Relaxed structures: amorphous Hf88Ta7Si5 oxide

A learned potential made each cell by melting and quenching, and DFT then relaxed it at 0 K.

A cell of the glass, with its volume free (Hf29O67Si2Ta2), relaxed in r2SCAN+rVV10:
100
Lattice="10.712 0 0 0 10.712 0 0 0 10.712" pbc="T T T"
O 10.056 8.037 0.346
O 4.921 2.1 0.747
O 4.78 9.289 0.775
Hf 5.822 0.411 0.936
Hf 1.052 3.117 0.934
O 7.136 3.602 0.91
O 4.959 4.752 0.898
Hf 8.778 9.645 0.91
O 3.027 6.729 0.995
Hf 1.337 7.95 0.976
O 10.51 0.13 1.081
O 7.785 0.828 1.279
O 8.302 6.225 1.419
O 10.093 3.723 2.033
Hf 6.611 5.333 2.054
O 0.603 6.511 2.134
O 2.456 4.12 2.166
O 5.401 6.911 2.155
O 7.103 9.043 2.193
O 1.517 1.75 2.443
Hf 8.336 2.492 2.479
O 1.552 9.246 2.574
Hf 3.69 5.701 2.733
O 5.197 0.103 2.81
Hf 9.768 5.605 2.924
Hf 4.932 8.744 2.889
O 9.469 9.481 2.93
Hf 0.312 0.202 3.017
O 7.962 4.479 3.291
O 3.34 7.481 3.601
O 9.495 1.317 3.666
O 6.748 2.306 3.661
O 5.44 4.919 3.785
Hf 2.432 2.996 3.882
O 8.701 7.099 4.002
Ta 7.9 8.862 4.005
O 4.117 2.333 4.618
O 2.902 4.946 4.556
O 6.082 8.382 4.55
Hf 2.025 8.702 4.569
O 3.91 9.726 4.644
O 7.428 10.651 4.601
Hf 5.421 0.888 4.669
O 10.205 5.316 4.846
O 0.863 3.031 4.931
O 1.23 10.668 5.05
Hf 6.868 3.993 5.097
O 0.354 7.769 5.054
O 8.727 3.187 5.237
Hf 8.496 1.251 5.684
O 8.62 8.699 5.93
O 7.783 5.719 6.039
Ta 9.62 6.947 5.957
O 6.608 2.121 6.142
Hf 3.936 5.193 6.242
Hf 10.347 3.756 6.3
Hf 4.672 8.844 6.437
Si 1.174 0.878 6.475
O 10.359 1.457 6.496
O 4.932 6.817 6.491
O 2.62 8.256 6.454
O 5.344 10.709 6.524
O 2.407 1.866 6.74
O 5.657 4.426 6.781
O 10.627 5.717 7.128
O 7.966 0.272 7.403
Hf 6.662 6.221 7.684
O 6.455 8.425 7.732
O 10.52 8.408 7.695
O 8.865 3.351 7.782
O 2.934 4.991 7.936
O 1.174 10.703 7.899
Hf 6.115 1.212 8.025
O 0.863 3.442 8.017
O 8.544 7.031 8.075
Hf 8.526 9.153 8.056
Hf 1.742 8.717 8.285
O 3.893 9.086 8.411
O 4.272 1.466 8.499
Hf 2.819 2.725 8.639
Hf 0.862 5.269 8.793
O 5.148 6.705 9.312
O 1.899 6.96 9.419
O 6.674 2.626 9.479
O 4.477 3.829 9.518
O 7.352 5.289 9.467
Hf 8.562 3.514 9.625
Hf 5.425 8.714 9.642
O 9.285 10.276 9.614
O 6.2 10.61 9.645
Hf 0.346 0.498 9.86
O 9.976 5.127 9.992
Hf 3.659 5.643 10.079
O 1.908 1.792 10.22
Hf 8.696 6.705 10.218
O 7.573 8.43 10.182
O 1.468 9.484 10.19
O 1.974 4.354 10.293
O 10.086 2.364 10.419
Si 5.616 3.347 10.674

A cell of the glass, with its volume free (Hf29O65SiTa2), relaxed in r2SCAN+rVV10:
97
Lattice="10.5249 0 0 0 10.5249 0 0 0 10.5249" pbc="T T T"
O 3.044 1.368 0.006
O 1.192 7.587 0.016
O 8.075 1.263 0.123
Hf 9.777 4.725 0.285
O 5.544 10.126 0.284
O 5.999 4.888 0.44
Hf 7.037 3.057 0.493
Hf 2.243 5.762 0.636
Hf 4.722 8.262 0.634
Hf 10.101 1.626 0.904
Hf 3.987 2.891 0.991
O 9.258 6.391 1.058
Hf 10.002 8.253 1.087
Hf 2.549 0.07 1.599
O 8.801 3.372 1.601
O 0.845 4.259 1.563
O 8.253 9.354 1.571
O 1.072 9.227 1.853
O 3.521 4.624 2.04
O 1.2 1.536 2.095
O 5.817 3.122 2.286
O 5.36 7.118 2.273
O 3.671 8.952 2.29
O 1.73 6.439 2.446
O 3.876 1.456 2.488
O 9.428 0.765 2.62
Hf 5.404 5.166 2.793
O 5.899 10.279 3.092
O 10.014 7.956 3.25
O 7.392 5.321 3.383
Ta 1.229 4.577 3.479
Hf 7.93 10.25 3.503
Hf 1.667 8.166 3.56
Hf 8.462 3.607 3.829
O 9.968 5.283 3.759
Hf 5.216 8.465 3.782
O 7.363 8.31 3.925
O 1.876 10.24 3.869
Hf 5.302 1.476 4.002
O 7.379 1.857 3.973
O 10.4 3.002 4.018
Hf 0.373 1.044 4.057
Hf 8.686 6.822 4.197
O 2.317 3.263 4.376
O 4.677 5.407 4.568
O 1.85 5.895 4.774
O 3.441 8.451 4.772
O 9.22 0.149 5.072
O 3.821 0.783 5.265
O 5.126 2.956 5.534
O 1.059 8.389 5.529
O 5.535 7.535 5.588
O 6.371 10.481 5.598
O 8.256 4.232 5.706
O 1.294 1.057 5.933
Hf 2.473 9.839 5.976
Hf 2.947 2.437 6.1
O 9.45 6.94 6.058
Hf 0.923 6.472 6.409
Hf 4.407 5.927 6.486
Hf 8.055 0.488 6.749
O 7.774 8.77 6.792
O 2.989 4.36 7.003
Hf 5.785 8.901 7.014
Si 5.668 2.986 7.086
O 9.55 1.973 7.293
O 7.145 2.375 7.316
O 0.192 4.653 7.267
O 2.763 6.966 7.323
Hf 8.85 3.815 7.493
O 5.705 4.569 7.603
O 4.048 9.737 7.593
O 4.531 2.039 7.762
Ta 9.113 7.98 7.889
O 1.632 9.832 7.936
O 9.465 10.045 7.868
O 2.011 2.08 7.977
O 5.386 7.074 7.979
O 0.415 7.568 8.083
O 8.223 6.318 8.35
Hf 0.41 0.852 8.385
O 6.564 10.368 8.437
Hf 1.716 3.916 8.602
Hf 2.236 8.175 8.969
Hf 4.474 0.549 9.253
Hf 6.479 5.978 9.29
O 8.104 4.122 9.547
O 0.082 2.806 9.714
O 0.802 5.354 9.728
O 8.955 8.492 9.756
O 3.038 4.099 10.093
O 5.437 2.205 10.224
O 3.661 6.876 10.172
O 3.254 9.48 10.207
O 0.189 0.149 10.286
O 6.484 7.754 10.251
Hf 7.473 9.853 10.302

A cell of the glass, with its volume free (Hf28O68SiTa4), relaxed in r2SCAN+rVV10:
101
Lattice="10.7088 0 0 0 10.7088 0 0 0 10.7088" pbc="T T T"
O 1.612 6.56 0.304
O 4.317 7.809 0.531
Hf 3.323 1.406 0.561
O 7.317 1.555 0.558
O 10.022 8.379 0.813
Hf 0.408 10.246 0.903
O 6.818 9.762 0.979
O 5.045 2.537 1.051
O 4.128 5.234 1.114
O 10.309 2.619 1.226
Hf 8.274 3.28 1.208
O 2.399 9.291 1.334
O 7.322 7.207 1.41
Hf 10.49 6.298 1.565
O 9.289 10.632 1.745
O 1.553 1.04 1.764
Hf 2.944 6.795 1.892
O 9.009 4.953 1.964
O 4.335 0.131 2.086
O 6.566 4.333 2.055
Hf 6.263 1.026 2.197
O 2.952 2.967 2.173
O 0.853 4.694 2.246
Hf 8.221 8.869 2.493
Ta 1.124 2.893 2.659
Si 3.341 9.689 2.665
Hf 4.684 4.093 2.822
O 1.178 7.342 2.804
O 7.951 2.183 2.896
Hf 7.531 5.865 3.136
O 9.35 7.147 3.077
O 4.023 8.265 3.193
O 3.176 5.498 3.486
O 7.198 10.484 3.5
O 5.287 2.28 3.603
Hf 8.979 0.769 3.944
O 0.036 1.766 3.86
O 5.618 5.628 3.948
O 6.971 7.862 3.864
O 9.742 9.553 3.931
O 2.481 10.21 3.92
Hf 0.052 7.869 4.481
O 1.691 3.367 4.616
O 8.272 5.194 4.828
Hf 5.281 7.404 4.833
O 0.423 5.912 5.247
Hf 2.33 5.225 5.338
O 1.835 8.079 5.477
Hf 5.282 2.032 5.575
O 4.221 0.323 5.779
O 9.245 7.662 5.826
Ta 2.68 9.712 5.806
O 9.363 1.124 5.874
Hf 0.537 2.114 5.899
O 7.132 2.314 5.919
O 4.107 3.595 5.955
O 4.006 6.228 6.067
O 1.058 10.706 6.202
Hf 9.377 5.577 6.319
O 4.311 8.683 6.377
O 10.094 3.64 6.456
O 6.443 7.264 6.582
O 6.706 10.024 6.915
Hf 8.015 8.561 7.158
O 2.128 2.004 7.289
Hf 8.503 2.354 7.32
O 2.119 4.634 7.297
O 7.958 4.409 7.59
O 4.925 1.809 7.68
Hf 4.952 10.408 7.731
Ta 3.462 3.16 7.793
Hf 4.845 6.829 7.818
O 9.909 9.313 7.91
O 2.773 9.946 7.92
O 10.488 1.712 8.04
O 8.599 6.768 8.097
O 0.348 6.575 8.296
Hf 0.767 10.627 8.283
O 7.713 1.103 8.659
O 4.254 4.922 8.666
O 3.079 7.293 8.722
O 5.177 8.664 8.9
Hf 1.865 5.714 9.083
Ta 8.094 5.232 9.291
Hf 10.03 7.898 9.431
O 6.329 6.283 9.465
O 7.912 8.796 9.454
O 3.703 2.756 9.723
O 9.203 3.583 9.714
O 1.065 9.113 9.782
O 1.419 3.943 9.888
Hf 3.175 8.943 9.928
O 1.657 0.965 9.994
Hf 0.164 2.505 9.957
O 4.206 10.7 10.024
O 10.052 0.319 10.058
Hf 8.091 0.056 10.249
O 6.985 4.015 10.316
O 9.429 6.128 10.398
Hf 5.032 4.147 10.46
Hf 6.265 8.026 10.678
